Relaxed structures: Pm-3m TbZn(110) on P213 CoSi(110)

3 cells of TbZn(110) on 2 of CoSi(110), with [1-11] along [1-10]; the film is strained by +0.8% and +0.8% in the plane and −0.5% along its normal. The learned potential PET-MAD placed the film on the substrate, for up to three pairs of terminations. DFT then relaxed up to 6 Å on each side of the interface, with the rest of the substrate held and the rest of the film rigid, and the same atoms of each slab alone.

The interface (32 Co, 32 Si, 15 Tb and 15 Zn atoms), relaxed in r2SCAN+rVV10:
94
Lattice="0 6.1884 0 -8.7518 0 0 0 0 38.4" pbc="T T F"
Si -6.101 6.063 7.453
Si -1.725 6.063 7.453
Si -7.012 3.649 8.011
Si -2.636 3.649 8.011
Co -8.267 5.526 8.027
Co -3.891 5.526 8.027
Co -4.862 3.165 8.669
Co -0.487 3.165 8.669
Co -7.006 1.526 8.841
Co -2.63 1.526 8.841
Si -4.778 1.011 9.346
Si -0.402 1.011 9.346
Co -6.1 5.308 9.587
Co -1.724 5.308 9.587
Si -8.342 4.651 10.098
Si -3.966 4.651 10.098
Si -6.157 3.07 10.462
Si -1.781 3.07 10.462
Si -6.975 0.593 11.034
Si -2.599 0.593 11.034
Co -8.286 2.43 11.059
Co -3.91 2.43 11.059
Co -4.842 0.003 11.707
Co -0.467 0.003 11.707
Co -7.025 4.641 11.955
Co -2.65 4.641 11.955
Co -6.1 2.203 12.593
Co -1.725 2.203 12.593
Si -4.786 4.063 12.581
Si -0.41 4.063 12.581
Si -8.342 1.547 13.158
Si -3.966 1.547 13.158
Si -6.154 0 13.545
Si -1.778 0 13.545
Si -6.977 3.669 14.148
Si -2.608 3.669 14.141
Co -8.289 5.538 14.132
Co -3.921 5.548 14.127
Co -4.839 3.099 14.779
Co -0.458 3.089 14.763
Co -7.017 1.541 15.039
Co -2.658 1.545 15.04
Si -4.781 0.976 15.694
Si -0.418 0.957 15.658
Co -6.096 5.295 15.697
Co -1.735 5.289 15.652
Si -3.973 4.666 16.244
Si -8.345 4.646 16.259
Si -1.775 3.076 16.637
Si -6.158 3.11 16.66
Co -8.299 2.431 17.165
Co -3.92 2.448 17.238
Si -6.924 0.551 17.272
Si -2.592 0.561 17.316
Co -0.489 6.156 17.825
Co -4.799 0.065 17.957
Co -2.696 4.582 18.038
Co -7.084 4.619 18.147
Co -6.102 2.207 18.772
Co -1.641 2.207 18.787
Si -4.847 4.145 18.777
Si -0.465 4.103 18.761
Si -8.233 1.372 19.152
Si -3.877 1.682 19.386
Tb -5.891 0.054 20.734
Zn -0.09 5.799 20.705
Tb -2.684 4.399 20.777
Zn -2.183 1.327 21.13
Zn -5.407 3.181 21.055
Tb -8.296 2.907 21.304
Tb -0.909 0.111 23.485
Zn -6.832 1.32 23.529
Tb -3.945 2.152 23.459
Zn -3.875 5.344 23.496
Zn -1.215 3.222 23.618
Tb -6.688 4.424 23.628
Tb -5.38 0.278 25.994
Zn -2.463 1.309 25.994
Tb -8.298 2.341 25.994
Zn -5.38 3.372 25.994
Tb -2.463 4.403 25.994
Zn -8.298 5.435 25.994
Tb -1.003 0.275 28.477
Zn -6.835 1.311 28.525
Tb -3.92 2.338 28.477
Zn -1.001 3.374 28.525
Tb -6.838 4.401 28.477
Zn -3.918 5.437 28.525
Zn -2.465 1.308 30.913
Zn -5.382 3.37 30.913
Zn -8.299 5.433 30.913
Tb -5.381 0.278 30.957
Tb -8.299 2.341 30.957
Tb -2.464 4.404 30.957

The strained slab of Pm-3m TbZn(110) alone (15 Tb and 15 Zn atoms), relaxed in r2SCAN+rVV10:
30
Lattice="0 6.1884 0 -8.7518 0 0 0 0 23.04" pbc="T T F"
Tb -5.42 0.264 6.611
Tb -8.338 2.327 6.611
Tb -2.503 4.39 6.611
Zn -2.503 1.295 6.662
Zn -5.421 3.358 6.662
Zn -8.338 5.421 6.662
Zn -6.879 1.296 8.999
Zn -1.044 3.359 8.999
Zn -3.961 5.422 8.999
Tb -1.044 0.264 9.057
Tb -3.961 2.327 9.057
Tb -6.879 4.389 9.057
Tb -5.421 0.263 11.52
Zn -2.504 1.294 11.52
Tb -8.339 2.326 11.52
Zn -5.421 3.357 11.52
Tb -2.504 4.389 11.52
Zn -8.339 5.42 11.52
Tb -1.044 0.26 14.003
Tb -3.961 2.323 14.003
Tb -6.879 4.386 14.003
Zn -6.876 1.296 14.051
Zn -1.042 3.359 14.051
Zn -3.959 5.422 14.051
Zn -2.506 1.293 16.439
Zn -5.423 3.356 16.439
Zn -8.34 5.419 16.439
Tb -5.422 0.264 16.483
Tb -8.34 2.326 16.483
Tb -2.505 4.389 16.483
